Relaxed surfaces of Ba3AgAu (Pnma)

Miller indices refer to the conventional cell with roughly a = 13.2 Å, b = 4.8 Å, c = 13.0 Å. A slab's termination, or an adsorbate's site, needn't be the most stable one. Unless it was free, the lattice is the bulk crystal's, which may come from another functional.

A (100) slab (4 Ag, 4 Au and 12 Ba atoms), relaxed in RPBE with the first 8 atoms held:
20
Lattice="4.9098 0 0 0 13.3606 0 0 0 28.1039" pbc="T T F"
Au 1.227 9.178 11.852
Au 3.682 4.183 12.132
Ba 1.227 1.805 12.642
Ba 3.682 7.522 13.472
Ag 3.682 0.087 14.632
Ba 1.227 10.752 15.041
Ba 3.682 4.072 15.674
Ag 1.227 6.767 16.084
Ba 1.227 10.07 8.362
Ba 3.682 2.106 8.992
Ag 1.227 13.236 9.724
Ag 3.682 8.439 10.107
Ba 1.227 5.849 10.421
Ba 3.682 11.59 11.546
Ba 1.227 0.761 17.16
Ba 3.682 8.576 18.094
Au 1.227 11.051 18.531
Au 3.682 2.381 18.679
Ba 1.227 4.484 19.399
Ba 3.682 12.662 20.247

A (100) slab (4 Ag, 4 Au and 12 Ba atoms), relaxed in RPBE with the first 10 atoms held:
20
Lattice="4.9098 0 0 0 13.3606 0 0 0 28.1039" pbc="T T F"
Ba 1.227 10.07 7.112
Ba 3.682 2.106 7.742
Ag 1.227 13.236 8.474
Ag 3.682 8.439 8.857
Ba 1.227 5.849 9.171
Ba 3.682 11.59 10.296
Au 1.227 9.178 10.602
Au 3.682 4.183 10.882
Ba 1.227 1.805 11.392
Ba 3.682 7.522 12.222
Ag 3.682 0.057 13.378
Ba 1.227 10.643 13.916
Ba 3.682 4.171 14.493
Ag 1.227 6.818 15.065
Ba 1.227 0.771 15.901
Ba 3.682 8.593 17.016
Au 3.682 2.396 17.425
Au 1.227 11.09 17.363
Ba 1.227 4.452 18.237
Ba 3.682 12.734 19.042

A (100) slab (4 Ag, 4 Au and 12 Ba atoms), relaxed in RPBE with the first 10 atoms held:
20
Lattice="4.9098 0 0 0 13.3606 0 0 0 28.1039" pbc="T T F"
Ba 3.682 12.662 6.607
Ba 1.227 4.484 7.455
Au 3.682 2.381 8.175
Au 1.227 11.051 8.323
Ba 3.682 8.576 8.76
Ba 1.227 0.761 9.694
Ag 1.227 6.767 10.77
Ba 3.682 4.072 11.179
Ba 1.227 10.752 11.812
Ag 3.682 0.087 12.222
Ba 3.682 7.463 13.5
Ba 1.227 1.956 14.243
Au 3.682 4.144 15.106
Au 1.227 9.106 15.278
Ba 3.682 11.592 15.33
Ba 1.227 5.874 16.701
Ag 3.682 8.474 16.901
Ag 1.227 13.255 17.093
Ba 3.682 2.047 17.965
Ba 1.227 10.173 18.606

A (100) slab with CO2H added as an adsorbate (8 Ag, 8 Au, 24 Ba, 1 C, 1 H and 2 O atoms), relaxed in RPBE with the first 20 atoms held:
44
Lattice="9.8196 0 0 0 13.3606 0 0 0 28.1039" pbc="T T F"
Ba 3.682 12.662 6.607
Ba 8.592 12.662 6.607
Ba 1.227 4.484 7.455
Ba 6.137 4.484 7.455
Au 3.682 2.381 8.175
Au 8.592 2.381 8.175
Au 1.227 11.051 8.323
Au 6.137 11.051 8.323
Ba 3.682 8.576 8.76
Ba 8.592 8.576 8.76
Ba 1.227 0.761 9.694
Ba 6.137 0.761 9.694
Ag 1.227 6.767 10.77
Ag 6.137 6.767 10.77
Ba 3.682 4.072 11.179
Ba 8.592 4.072 11.179
Ba 1.227 10.752 11.812
Ba 6.137 10.752 11.812
Ag 3.682 0.087 12.222
Ag 8.592 0.087 12.222
Ba 3.683 7.477 13.506
Ba 8.593 7.472 13.478
Ba 1.233 1.956 14.242
Ba 6.133 1.957 14.243
Au 3.682 4.147 15.096
Au 8.593 4.159 15.09
Au 1.241 9.124 15.266
Au 6.128 9.114 15.261
Ba 8.59 11.629 15.278
Ba 3.69 11.595 15.38
Ba 1.242 5.877 16.68
Ba 6.123 5.875 16.683
Ag 8.59 8.449 16.788
Ag 3.687 8.514 16.98
Ag 1.198 13.267 17.134
Ag 6.168 13.27 17.14
Ba 3.682 2.07 17.949
Ba 8.592 2.119 17.929
Ba 1.041 10.195 18.738
Ba 6.334 10.189 18.795
C 8.571 10.054 20.645
O 7.483 9.95 21.245
O 9.725 9.962 21.454
H 9.447 9.826 22.39

A (100) slab with CO2H added as an adsorbate (8 Ag, 8 Au, 24 Ba, 1 C, 1 H and 2 O atoms), relaxed in RPBE with the first 20 atoms held:
44
Lattice="9.8196 0 0 0 13.3606 0 0 0 28.1039" pbc="T T F"
Ba 1.227 10.07 7.112
Ba 6.137 10.07 7.112
Ba 3.682 2.106 7.742
Ba 8.592 2.106 7.742
Ag 1.227 13.236 8.474
Ag 6.137 13.236 8.474
Ag 3.682 8.439 8.857
Ag 8.592 8.439 8.857
Ba 1.227 5.849 9.171
Ba 6.137 5.849 9.171
Ba 3.682 11.59 10.296
Ba 8.592 11.59 10.296
Au 1.227 9.178 10.602
Au 6.137 9.178 10.602
Au 3.682 4.183 10.882
Au 8.592 4.183 10.882
Ba 1.227 1.805 11.392
Ba 6.137 1.805 11.392
Ba 3.682 7.522 12.222
Ba 8.592 7.522 12.222
Ag 3.651 0.065 13.411
Ag 8.627 0.068 13.414
Ba 1.223 10.654 13.926
Ba 6.14 10.656 13.874
Ba 3.662 4.16 14.486
Ba 8.614 4.155 14.484
Ag 6.138 6.814 15.042
Ag 1.228 6.82 15.053
Ba 6.133 0.812 15.855
Ba 1.238 0.733 16.016
Ba 3.675 8.593 16.991
Ba 8.601 8.588 16.991
Au 6.148 11.083 17.242
Au 3.706 2.419 17.465
Au 8.571 2.408 17.458
Au 1.222 11.075 17.481
Ba 1.224 4.475 18.217
Ba 6.14 4.535 18.158
Ba 8.389 12.761 19.19
Ba 3.895 12.759 19.255
C 6.126 12.693 21.136
O 5.025 12.671 21.724
O 7.262 12.64 21.966
H 6.971 12.585 22.907

A (100) slab with CO2H added as an adsorbate (8 Ag, 8 Au, 24 Ba, 1 C, 1 H and 2 O atoms), relaxed in RPBE with the first 20 atoms held:
44
Lattice="9.8196 0 0 0 13.3606 0 0 0 28.1039" pbc="T T F"
Ba 1.227 10.07 7.112
Ba 6.137 10.07 7.112
Ba 3.682 2.106 7.742
Ba 8.592 2.106 7.742
Ag 1.227 13.236 8.474
Ag 6.137 13.236 8.474
Ag 3.682 8.439 8.857
Ag 8.592 8.439 8.857
Ba 1.227 5.849 9.171
Ba 6.137 5.849 9.171
Ba 3.682 11.59 10.296
Ba 8.592 11.59 10.296
Au 1.227 9.178 10.602
Au 6.137 9.178 10.602
Au 3.682 4.183 10.882
Au 8.592 4.183 10.882
Ba 1.227 1.805 11.392
Ba 6.137 1.805 11.392
Ba 3.682 7.522 12.222
Ba 8.592 7.522 12.222
Ag 8.594 0.038 13.393
Ag 3.681 0.054 13.412
Ba 1.242 10.637 13.932
Ba 6.129 10.645 13.93
Ba 3.676 4.13 14.446
Ba 8.594 4.169 14.469
Ag 1.251 6.826 15.026
Ag 6.121 6.824 15.014
Ba 1.216 0.78 15.923
Ba 6.14 0.782 15.921
Ba 8.595 8.626 16.921
Ba 3.692 8.427 17.172
Au 3.68 2.438 17.419
Au 8.581 2.407 17.436
Au 1.237 11.089 17.37
Au 6.119 11.082 17.364
Ba 1.222 4.574 18.224
Ba 6.13 4.58 18.213
Ba 8.587 12.719 19.033
Ba 3.682 12.756 19.023
C 3.912 6.473 19.361
O 2.66 6.496 19.512
O 4.616 5.859 20.424
H 3.962 5.562 21.102

A (100) slab with CO2H added as an adsorbate (8 Ag, 8 Au, 24 Ba, 1 C, 1 H and 2 O atoms), relaxed in RPBE with the first 20 atoms held:
44
Lattice="9.8196 0 0 0 13.3606 0 0 0 28.1039" pbc="T T F"
Ba 3.682 12.662 6.607
Ba 8.592 12.662 6.607
Ba 1.227 4.484 7.455
Ba 6.137 4.484 7.455
Au 3.682 2.381 8.175
Au 8.592 2.381 8.175
Au 1.227 11.051 8.323
Au 6.137 11.051 8.323
Ba 3.682 8.576 8.76
Ba 8.592 8.576 8.76
Ba 1.227 0.761 9.694
Ba 6.137 0.761 9.694
Ag 1.227 6.767 10.77
Ag 6.137 6.767 10.77
Ba 3.682 4.072 11.179
Ba 8.592 4.072 11.179
Ba 1.227 10.752 11.812
Ba 6.137 10.752 11.812
Ag 3.682 0.087 12.222
Ag 8.592 0.087 12.222
Ba 3.683 7.471 13.481
Ba 8.594 7.469 13.495
Ba 1.224 1.956 14.235
Ba 6.143 1.955 14.235
Au 3.684 4.147 15.099
Au 8.594 4.141 15.102
Au 6.149 9.114 15.249
Au 1.221 9.116 15.254
Ba 3.684 11.619 15.306
Ba 8.594 11.595 15.358
Ba 1.223 5.88 16.668
Ba 6.146 5.88 16.668
Ag 3.686 8.482 16.825
Ag 8.595 8.483 16.936
Ag 1.244 13.281 17.115
Ag 6.124 13.281 17.115
Ba 3.684 2.111 17.921
Ba 8.594 2.081 17.938
Ba 1.311 10.198 18.766
Ba 6.061 10.197 18.765
O 2.566 9.97 21.009
O 4.836 9.963 21.028
C 3.696 9.905 21.583
H 3.687 9.784 22.692

A (100) slab with CO2H added as an adsorbate (8 Ag, 8 Au, 24 Ba, 1 C, 1 H and 2 O atoms), relaxed in RPBE with the first 20 atoms held:
44
Lattice="9.8196 0 0 0 13.3606 0 0 0 28.1039" pbc="T T F"
Ba 3.682 12.662 6.607
Ba 8.592 12.662 6.607
Ba 1.227 4.484 7.455
Ba 6.137 4.484 7.455
Au 3.682 2.381 8.175
Au 8.592 2.381 8.175
Au 1.227 11.051 8.323
Au 6.137 11.051 8.323
Ba 3.682 8.576 8.76
Ba 8.592 8.576 8.76
Ba 1.227 0.761 9.694
Ba 6.137 0.761 9.694
Ag 1.227 6.767 10.77
Ag 6.137 6.767 10.77
Ba 3.682 4.072 11.179
Ba 8.592 4.072 11.179
Ba 1.227 10.752 11.812
Ba 6.137 10.752 11.812
Ag 3.682 0.087 12.222
Ag 8.592 0.087 12.222
Ba 3.684 7.471 13.474
Ba 8.594 7.474 13.495
Ba 1.224 1.958 14.237
Ba 6.144 1.954 14.242
Au 8.594 4.149 15.086
Au 3.684 4.157 15.081
Au 1.217 9.114 15.263
Au 6.151 9.103 15.251
Ba 3.688 11.622 15.288
Ba 8.589 11.592 15.371
Ba 1.218 5.875 16.669
Ba 6.151 5.87 16.668
Ag 3.688 8.46 16.792
Ag 8.591 8.5 16.959
Ag 1.253 13.273 17.112
Ag 6.116 13.265 17.14
Ba 3.681 2.114 17.925
Ba 8.598 2.07 17.946
Ba 1.38 10.196 18.734
Ba 6 10.169 18.791
O 3.22 10.109 20.562
O 5.324 9.853 21.348
C 4.071 9.901 21.494
H 3.663 9.751 22.522

A (100) slab with Ag2Ba2 beyond the crystal's formula (6 Ag, 4 Au and 14 Ba atoms), relaxed in r2SCAN:
24
Lattice="4.7927 0 0 0 12.9228 0 0 0 30.3395" pbc="T T F"
Ba 1.198 9.695 8.276
Ba 3.595 1.702 8.825
Ag 1.198 12.635 9.837
Ag 3.595 8.059 10.003
Ba 1.198 5.497 10.089
Au 3.595 3.815 11.632
Au 1.198 8.637 11.55
Ba 3.595 11.06 11.559
Ba 1.198 1.756 12.555
Ba 3.595 6.96 13.238
Ag 3.595 12.878 14.58
Ba 1.198 10.146 14.938
Ba 3.595 3.685 15.402
Ag 1.198 6.417 15.76
Ba 1.198 0.499 17.102
Ba 3.595 8.217 17.784
Au 1.198 10.276 18.707
Au 3.595 2.175 18.789
Ba 1.198 4.599 18.781
Ag 1.198 1.598 20.337
Ba 3.595 11.959 20.251
Ag 3.595 6.174 20.503
Ba 1.198 8.163 21.515
Ba 3.595 3.234 22.064

A (100) slab with Ag2Ba4 beyond the crystal's formula (10 Ag, 8 Au and 28 Ba atoms), relaxed in r2SCAN:
46
Lattice="9.5854 0 0 0 12.9228 0 0 0 30.3395" pbc="T T F"
Ba 1.196 9.597 8.358
Ba 5.988 9.598 8.351
Ba 3.596 4.7 8.834
Ba 8.388 4.667 8.836
Ag 1.17 6.667 9.87
Ag 6.021 6.67 9.866
Ag 3.593 11.258 9.994
Ba 1.222 0.898 10.147
Ba 5.967 0.898 10.129
Au 8.385 2.533 11.643
Au 3.596 2.591 11.642
Ba 3.596 8.213 11.577
Ba 8.388 8.301 11.618
Au 5.938 10.648 11.575
Au 1.253 10.653 11.591
Ba 1.18 4.639 12.568
Ba 6.007 4.634 12.57
Ba 8.377 12.28 13.173
Ba 3.607 12.375 13.248
Ag 3.609 6.407 14.623
Ag 8.372 6.44 14.596
Ba 1.203 9.178 14.943
Ba 5.991 9.108 14.976
Ba 8.387 2.647 15.364
Ba 3.589 2.717 15.397
Ag 1.183 12.868 15.716
Ag 6.006 12.902 15.743
Ba 1.186 5.914 17.091
Ba 6.001 5.818 17.166
Ba 3.612 11.101 17.771
Ba 8.371 11.095 17.769
Ba 5.99 1.84 18.722
Au 3.54 4.192 18.748
Au 5.993 8.995 18.696
Au 1.197 9.053 18.697
Ba 1.197 1.751 18.763
Au 8.44 4.186 18.765
Ba 3.571 7.36 20.192
Ba 8.411 7.359 20.21
Ag 1.2 4.796 20.345
Ag 3.623 0.206 20.47
Ag 8.357 0.209 20.473
Ba 5.99 11.129 21.504
Ba 1.197 11.162 21.506
Ba 3.597 3.136 21.981
Ba 8.39 3.136 21.989
